Relaxed structures: Pm-3n V3Sn(110) on P63mc CdSe(11-20)

3 cells of V3Sn(110) on 2 of CdSe(11-20), with [1-10] along [0001]; the film is strained by +1.4% and +1.1% in the plane and −1.3% along its normal. The learned potential PET-MAD placed the film on the substrate, for up to three pairs of terminations. DFT then relaxed up to 6 Å on each side of the interface, with the rest of the substrate held and the rest of the film rigid, and the same atoms of each slab alone.

The interface (44 Cd, 44 Se, 24 Sn and 72 V atoms), relaxed in r2SCAN+rVV10:
184
Lattice="7.0487 0 0 0 14.9942 0 0 0 50.4" pbc="T T F"
Se 0.739 2.359 7.291
Se 4.264 5.131 7.291
Se 0.739 9.856 7.291
Se 4.264 12.628 7.291
Cd 3.142 2.926 7.987
Cd 6.669 4.565 7.986
Cd 3.142 10.423 7.987
Cd 6.669 12.062 7.986
Cd 7.027 1.241 9.532
Cd 3.5 6.252 9.532
Cd 7.027 8.738 9.532
Cd 3.5 13.749 9.532
Se 4.348 1.275 9.627
Se 0.823 6.218 9.626
Se 4.348 8.772 9.627
Se 0.823 13.715 9.626
Se 0.837 2.482 11.74
Se 4.361 5.013 11.741
Se 0.837 9.98 11.74
Se 4.361 12.511 11.741
Cd 3.493 2.511 11.807
Cd 7.017 4.984 11.807
Cd 3.493 10.008 11.807
Cd 7.017 12.481 11.807
Se 4.394 1.25 13.927
Cd 7.047 1.25 13.927
Se 0.87 6.248 13.927
Cd 3.523 6.248 13.927
Se 4.394 8.747 13.927
Cd 7.047 8.747 13.927
Se 0.87 13.745 13.927
Cd 3.523 13.745 13.927
Se 0.87 2.499 16.091
Cd 3.523 2.499 16.091
Se 4.394 4.998 16.091
Cd 7.047 4.998 16.091
Se 0.87 9.996 16.091
Cd 3.523 9.996 16.091
Se 4.394 12.495 16.091
Cd 7.047 12.495 16.091
Se 4.394 1.25 18.256
Cd 7.047 1.25 18.256
Se 0.87 6.248 18.256
Cd 3.523 6.248 18.256
Se 4.394 8.747 18.256
Cd 7.047 8.747 18.256
Se 0.87 13.745 18.256
Cd 3.523 13.745 18.256
Se 0.87 2.499 20.42
Cd 3.523 2.499 20.42
Se 4.394 4.998 20.42
Cd 7.047 4.998 20.42
Se 0.87 9.996 20.42
Cd 3.523 9.996 20.42
Se 4.394 12.495 20.42
Cd 7.047 12.495 20.42
Se 4.394 1.25 22.584
Cd 7.047 1.25 22.584
Se 0.87 6.248 22.584
Cd 3.523 6.248 22.584
Se 4.394 8.747 22.584
Cd 7.047 8.747 22.584
Se 0.87 13.745 22.584
Cd 3.523 13.745 22.584
Se 1.018 10.184 24.512
Se 4.491 4.824 24.589
Cd 0.079 4.853 24.69
Cd 3.65 10.181 24.7
Cd 3.457 2.385 24.792
Se 0.8 2.314 24.886
Cd 0.018 12.6 24.854
Se 4.397 12.719 24.893
Cd 3.782 6.472 26.455
Cd 0.358 8.643 26.529
Se 4.811 8.845 26.638
Se 1.189 6.188 26.678
Cd 6.73 0.975 26.91
Cd 3.221 13.946 26.941
Se 4.15 1.457 27.164
Se 0.647 13.533 27.301
Se 1.929 10.153 28.189
Se 4.97 5.838 28.925
Cd 3.832 3.243 29.259
Cd 0.558 6.331 29.278
Cd 4.147 8.707 29.279
Cd 6.847 11.402 29.292
Se 0.242 1.249 29.697
Se 3.838 13.565 29.678
V 2.799 0.86 30.308
V 1.103 9.046 30.301
V 2.939 11.151 30.316
V 1.148 13.872 30.251
V 1.081 3.617 30.362
V 2.999 5.749 30.351
V 5.668 4.807 31.229
V 5.637 7.341 31.223
V 5.59 14.839 31.19
V 5.457 12.432 31.318
V 5.691 2.361 31.365
V 5.596 9.852 31.368
V 2.921 3.604 31.832
V 1.214 11.077 31.834
V 1.17 6.042 31.89
V 2.955 8.643 31.852
V 1.21 1.075 32.032
V 2.87 13.64 32.005
Sn 3.807 1.115 32.87
Sn 3.801 6.116 32.871
Sn 0.385 8.572 32.88
Sn 3.741 11.113 32.918
Sn 0.306 13.581 32.885
Sn 0.387 3.602 32.963
V 4.747 3.607 33.636
V 6.468 6.086 33.646
V 4.721 8.62 33.601
V 6.422 11.083 33.645
V 4.718 13.602 33.642
V 6.437 1.111 33.667
V 2.087 2.335 34.635
V 2.084 4.864 34.616
V 2.068 7.349 34.621
V 2.067 9.844 34.61
V 2.051 12.359 34.622
V 2.067 14.847 34.565
V 4.705 1.102 35.485
V 6.47 3.602 35.501
V 4.704 6.093 35.461
V 6.492 8.599 35.462
V 4.716 11.094 35.471
V 6.479 13.594 35.499
Sn 0.309 1.1 36.265
Sn 3.832 3.597 36.258
Sn 0.309 6.098 36.265
Sn 3.832 8.595 36.258
Sn 0.309 11.096 36.265
Sn 3.832 13.593 36.258
V 2.95 1.099 37.094
V 1.198 3.6 37.095
V 2.95 6.097 37.094
V 1.198 8.598 37.095
V 2.95 11.095 37.094
V 1.198 13.596 37.095
V 5.589 2.349 37.981
V 5.59 4.848 37.981
V 5.589 7.347 37.981
V 5.59 9.846 37.981
V 5.589 12.345 37.981
V 5.59 14.844 37.981
V 1.199 1.099 38.879
V 2.941 3.6 38.875
V 1.199 6.097 38.879
V 2.941 8.598 38.875
V 1.199 11.095 38.879
V 2.941 13.596 38.875
Sn 3.834 1.1 39.665
Sn 0.303 3.598 39.661
Sn 3.834 6.098 39.665
Sn 0.303 8.596 39.661
Sn 3.834 11.096 39.665
Sn 0.303 13.594 39.661
V 6.408 1.101 40.58
V 4.777 3.6 40.583
V 6.408 6.099 40.58
V 4.777 8.598 40.583
V 6.408 11.098 40.58
V 4.777 13.596 40.583
V 2.064 2.35 41.34
V 2.07 4.845 41.337
V 2.064 7.348 41.34
V 2.07 9.843 41.337
V 2.064 12.346 41.34
V 2.07 14.841 41.337
V 4.694 1.1 42.242
V 6.498 3.592 42.241
V 4.694 6.098 42.242
V 6.498 8.591 42.241
V 4.694 11.096 42.242
V 6.498 13.589 42.241
Sn 0.319 1.094 43.15
Sn 3.818 3.599 43.149
Sn 0.319 6.092 43.15
Sn 3.818 8.597 43.149
Sn 0.319 11.09 43.15
Sn 3.818 13.595 43.149

The strained slab of Pm-3n V3Sn(110) alone (24 Sn and 72 V atoms), relaxed in r2SCAN+rVV10:
96
Lattice="7.0487 0 0 0 14.9942 0 0 0 25.92" pbc="T T F"
V 2.827 1.048 6.543
V 0.958 3.565 6.551
V 2.929 5.982 6.551
V 0.959 8.545 6.561
V 2.931 11.096 6.552
V 0.968 13.521 6.552
V 5.444 2.332 7.493
V 5.475 4.825 7.501
V 5.471 7.318 7.495
V 5.47 9.783 7.495
V 5.476 12.27 7.499
V 5.447 14.771 7.497
V 1.096 1.053 7.843
V 2.766 8.551 7.849
V 2.758 3.58 7.867
V 1.123 6.057 7.873
V 1.123 11.041 7.87
V 2.76 13.521 7.868
Sn 3.596 1.053 9.076
Sn 0.268 3.55 9.098
Sn 3.618 6.058 9.102
Sn 0.277 8.549 9.113
Sn 3.618 11.042 9.103
Sn 0.268 13.547 9.097
V 6.264 1.05 9.799
V 4.65 3.543 9.797
V 6.285 6.046 9.808
V 4.665 8.55 9.809
V 6.284 11.052 9.809
V 4.65 13.557 9.796
V 1.943 2.303 10.827
V 1.942 4.801 10.817
V 1.948 7.3 10.828
V 1.947 9.8 10.828
V 1.942 12.299 10.818
V 1.942 14.797 10.827
V 4.587 1.053 11.609
V 6.349 3.555 11.633
V 4.589 6.057 11.633
V 6.345 8.551 11.648
V 4.589 11.043 11.633
V 6.349 13.548 11.631
Sn 0.184 1.054 12.442
Sn 3.707 3.551 12.435
Sn 0.184 6.052 12.442
Sn 3.707 8.549 12.435
Sn 0.184 11.05 12.442
Sn 3.707 13.547 12.435
V 2.824 1.053 13.271
V 1.073 3.554 13.272
V 2.824 6.051 13.271
V 1.073 8.552 13.272
V 2.824 11.049 13.271
V 1.073 13.55 13.272
V 5.464 2.303 14.158
V 5.465 4.802 14.158
V 5.464 7.301 14.158
V 5.465 9.8 14.158
V 5.464 12.299 14.158
V 5.465 14.798 14.158
V 1.074 1.053 15.056
V 2.815 3.554 15.053
V 1.074 6.051 15.056
V 2.815 8.553 15.053
V 1.074 11.049 15.056
V 2.815 13.551 15.053
Sn 3.708 1.054 15.842
Sn 0.177 3.552 15.838
Sn 3.708 6.053 15.842
Sn 0.177 8.55 15.838
Sn 3.708 11.051 15.842
Sn 0.177 13.548 15.838
V 6.283 1.056 16.758
V 4.652 3.554 16.76
V 6.283 6.054 16.758
V 4.652 8.552 16.76
V 6.283 11.052 16.758
V 4.652 13.55 16.76
V 1.939 2.304 17.517
V 1.944 4.799 17.514
V 1.939 7.302 17.517
V 1.944 9.797 17.514
V 1.939 12.3 17.517
V 1.944 14.795 17.514
V 4.569 1.054 18.419
V 6.373 3.547 18.418
V 4.569 6.052 18.419
V 6.373 8.545 18.418
V 4.569 11.05 18.419
V 6.373 13.543 18.418
Sn 0.194 1.048 19.327
Sn 3.693 3.553 19.326
Sn 0.194 6.046 19.327
Sn 3.693 8.551 19.326
Sn 0.194 11.044 19.327
Sn 3.693 13.549 19.326

The interface (44 Cd, 44 Se, 24 Sn and 72 V atoms), relaxed in r2SCAN+rVV10:
184
Lattice="7.0487 0 0 0 14.9942 0 0 0 50.4" pbc="T T F"
Se 0.739 2.359 6.834
Se 4.264 5.131 6.834
Se 0.739 9.856 6.834
Se 4.264 12.628 6.834
Cd 3.142 2.926 7.531
Cd 6.669 4.565 7.529
Cd 3.142 10.423 7.531
Cd 6.669 12.062 7.529
Cd 7.027 1.241 9.076
Cd 3.5 6.252 9.075
Cd 7.027 8.738 9.076
Cd 3.5 13.749 9.075
Se 4.348 1.275 9.17
Se 0.823 6.218 9.169
Se 4.348 8.772 9.17
Se 0.823 13.715 9.169
Se 0.837 2.482 11.284
Se 4.361 5.013 11.284
Se 0.837 9.98 11.284
Se 4.361 12.511 11.284
Cd 3.493 2.511 11.35
Cd 7.017 4.984 11.351
Cd 3.493 10.008 11.35
Cd 7.017 12.481 11.351
Se 4.394 1.25 13.471
Cd 7.047 1.25 13.471
Se 0.87 6.248 13.471
Cd 3.523 6.248 13.471
Se 4.394 8.747 13.471
Cd 7.047 8.747 13.471
Se 0.87 13.745 13.471
Cd 3.523 13.745 13.471
Se 0.87 2.499 15.635
Cd 3.523 2.499 15.635
Se 4.394 4.998 15.635
Cd 7.047 4.998 15.635
Se 0.87 9.996 15.635
Cd 3.523 9.996 15.635
Se 4.394 12.495 15.635
Cd 7.047 12.495 15.635
Se 4.394 1.25 17.799
Cd 7.047 1.25 17.799
Se 0.87 6.248 17.799
Cd 3.523 6.248 17.799
Se 4.394 8.747 17.799
Cd 7.047 8.747 17.799
Se 0.87 13.745 17.799
Cd 3.523 13.745 17.799
Se 0.87 2.499 19.963
Cd 3.523 2.499 19.963
Se 4.394 4.998 19.963
Cd 7.047 4.998 19.963
Se 0.87 9.996 19.963
Cd 3.523 9.996 19.963
Se 4.394 12.495 19.963
Cd 7.047 12.495 19.963
Se 4.394 1.25 22.127
Cd 7.047 1.25 22.127
Se 0.87 6.248 22.127
Cd 3.523 6.248 22.127
Se 4.394 8.747 22.127
Cd 7.047 8.747 22.127
Se 0.87 13.745 22.127
Cd 3.523 13.745 22.127
Cd 6.986 4.951 24.191
Cd 0.006 12.359 24.191
Se 0.846 2.478 24.289
Cd 3.504 2.471 24.293
Se 4.368 4.955 24.292
Cd 3.43 9.91 24.343
Se 4.367 12.442 24.3
Se 0.797 9.88 24.399
Se 0.936 6.413 26.113
Cd 3.264 14.003 26.056
Cd 6.763 1.049 26.162
Cd 3.583 6.344 26.388
Se 0.724 13.658 26.386
Se 4.496 8.797 26.52
Se 4.199 1.356 26.582
Cd 0.177 8.947 27.061
Cd 6.822 11.687 27.984
Cd 0.221 4.981 28.126
Se 0.132 2.355 28.547
Cd 2.797 8.841 28.535
Se 4.708 5.45 28.797
Cd 4.34 2.768 29.13
Sn 2.136 0.849 29.847
Sn 2.087 11.28 29.826
Sn 1.887 6.24 29.955
Se 5.519 13.758 30.089
Se 5.572 8.83 30.151
V 1.142 3.555 30.636
V 6.189 6.382 30.614
V 6.262 11.292 30.648
V 6.372 1.268 30.685
V 1.066 8.727 30.664
V 1.008 13.576 30.663
V 3.868 4.864 31.356
V 3.81 7.451 31.598
V 3.778 9.958 31.605
V 3.838 12.425 31.615
V 3.708 2.366 31.712
V 3.887 14.893 31.68
V 6.466 3.635 32.14
V 1.075 1.235 32.334
V 6.46 8.656 32.443
V 1.073 11.176 32.369
V 6.456 13.652 32.407
V 1.029 6.252 32.462
Sn 1.978 3.754 33.231
Sn 5.511 6.124 33.237
Sn 2.006 8.708 33.245
Sn 1.997 13.696 33.231
Sn 5.599 1.187 33.297
Sn 5.559 11.161 33.287
V 2.925 1.222 34.013
V 4.648 3.658 34.022
V 2.908 6.212 34.016
V 2.916 11.194 34.018
V 4.642 13.68 34.048
V 4.628 8.665 34.055
V 0.241 7.416 34.922
V 0.268 2.439 34.978
V 0.234 4.938 34.968
V 0.252 9.93 34.979
V 0.259 12.43 34.96
V 0.262 14.92 34.989
V 4.656 1.178 35.833
V 2.907 3.674 35.835
V 4.656 6.176 35.833
V 2.907 8.672 35.835
V 4.656 11.174 35.833
V 2.907 13.67 35.835
Sn 2.016 1.176 36.663
Sn 5.541 3.677 36.669
Sn 2.016 6.174 36.663
Sn 5.541 8.675 36.669
Sn 2.016 11.172 36.663
Sn 5.541 13.673 36.669
V 6.431 1.179 37.499
V 1.133 3.676 37.498
V 6.431 6.177 37.499
V 1.133 8.674 37.498
V 6.431 11.175 37.499
V 1.133 13.672 37.498
V 3.764 2.439 38.313
V 3.763 4.914 38.315
V 3.764 7.437 38.313
V 3.763 9.912 38.315
V 3.764 12.435 38.313
V 3.763 14.91 38.315
V 1.13 1.177 39.311
V 6.455 3.676 39.287
V 1.13 6.175 39.311
V 6.455 8.675 39.287
V 1.13 11.173 39.311
V 6.455 13.673 39.287
Sn 5.483 1.178 40.006
Sn 2.054 3.674 40.045
Sn 5.483 6.176 40.006
Sn 2.054 8.672 40.045
Sn 5.483 11.175 40.006
Sn 2.054 13.671 40.045
V 4.609 3.681 41.029
V 4.609 8.679 41.029
V 4.609 13.677 41.029
V 2.955 1.176 41.139
V 2.955 6.174 41.139
V 2.955 11.172 41.139
V 0.247 2.385 41.672
V 0.244 4.966 41.67
V 0.247 7.383 41.672
V 0.244 9.964 41.67
V 0.247 12.381 41.672
V 0.244 14.962 41.67
V 3.04 3.693 42.547
V 3.04 8.691 42.547
V 3.04 13.689 42.547
V 4.856 1.176 42.602
V 4.856 6.174 42.602
V 4.856 11.172 42.602
Sn 5.667 3.676 43.598
Sn 5.667 8.674 43.598
Sn 5.667 13.672 43.598

The strained slab of Pm-3n V3Sn(110) alone (24 Sn and 72 V atoms), relaxed in r2SCAN+rVV10:
96
Lattice="7.0487 0 0 0 14.9942 0 0 0 26.88" pbc="T T F"
Sn 2.135 0.886 6.538
Sn 2.165 5.955 6.529
Sn 2.209 10.915 6.479
V 1.411 8.432 7.447
V 6.48 0.549 7.504
V 1.475 3.398 7.515
V 6.609 6.721 7.457
V 6.589 10.807 7.498
V 1.413 13.352 7.471
V 3.722 2.434 8.368
V 3.834 4.772 8.42
V 3.718 7.404 8.435
V 3.829 9.812 8.428
V 3.733 12.377 8.395
V 3.81 14.798 8.457
V 6.48 8.702 8.98
V 1.105 11.176 9.034
V 6.475 13.705 8.968
V 1.097 1.197 9.092
V 6.486 3.664 9.095
V 1.125 6.16 9.087
Sn 5.574 1.174 10.019
Sn 5.6 6.188 10.002
Sn 5.591 11.18 10.031
Sn 1.995 3.663 10.106
Sn 1.948 8.674 10.075
Sn 1.955 13.65 10.077
V 2.925 1.125 10.815
V 4.709 3.68 10.776
V 2.941 6.189 10.802
V 4.614 8.674 10.815
V 2.928 11.141 10.815
V 4.629 13.664 10.806
V 0.223 2.411 11.76
V 0.225 4.918 11.758
V 0.24 7.414 11.781
V 0.244 9.918 11.79
V 0.232 12.409 11.802
V 0.249 14.91 11.771
V 4.647 1.169 12.61
V 2.898 3.665 12.612
V 4.647 6.168 12.61
V 2.898 8.664 12.612
V 4.647 11.166 12.61
V 2.898 13.662 12.612
Sn 2.007 1.168 13.439
Sn 5.533 3.669 13.446
Sn 2.007 6.166 13.439
Sn 5.533 8.666 13.446
Sn 2.007 11.164 13.439
Sn 5.533 13.665 13.446
V 6.422 1.171 14.275
V 1.125 3.667 14.275
V 6.422 6.169 14.275
V 1.125 8.665 14.275
V 6.422 11.167 14.275
V 1.125 13.664 14.275
V 3.755 2.43 15.09
V 3.755 4.905 15.091
V 3.755 7.428 15.09
V 3.755 9.903 15.091
V 3.755 12.427 15.09
V 3.755 14.901 15.091
V 1.121 1.168 16.087
V 6.446 3.668 16.064
V 1.121 6.167 16.087
V 6.446 8.666 16.064
V 1.121 11.165 16.087
V 6.446 13.664 16.064
Sn 5.475 1.17 16.783
Sn 2.045 3.666 16.822
Sn 5.475 6.168 16.783
Sn 2.045 8.664 16.822
Sn 5.475 11.166 16.783
Sn 2.045 13.662 16.822
V 4.6 3.673 17.806
V 4.6 8.671 17.806
V 4.6 13.669 17.806
V 2.947 1.168 17.916
V 2.947 6.166 17.916
V 2.947 11.164 17.916
V 0.239 2.377 18.448
V 0.235 4.958 18.447
V 0.239 7.375 18.448
V 0.235 9.956 18.447
V 0.239 12.373 18.448
V 0.235 14.954 18.447
V 3.032 3.685 19.324
V 3.032 8.683 19.324
V 3.032 13.681 19.324
V 4.847 1.167 19.379
V 4.847 6.165 19.379
V 4.847 11.163 19.379
Sn 5.658 3.667 20.374
Sn 5.658 8.665 20.374
Sn 5.658 13.664 20.374
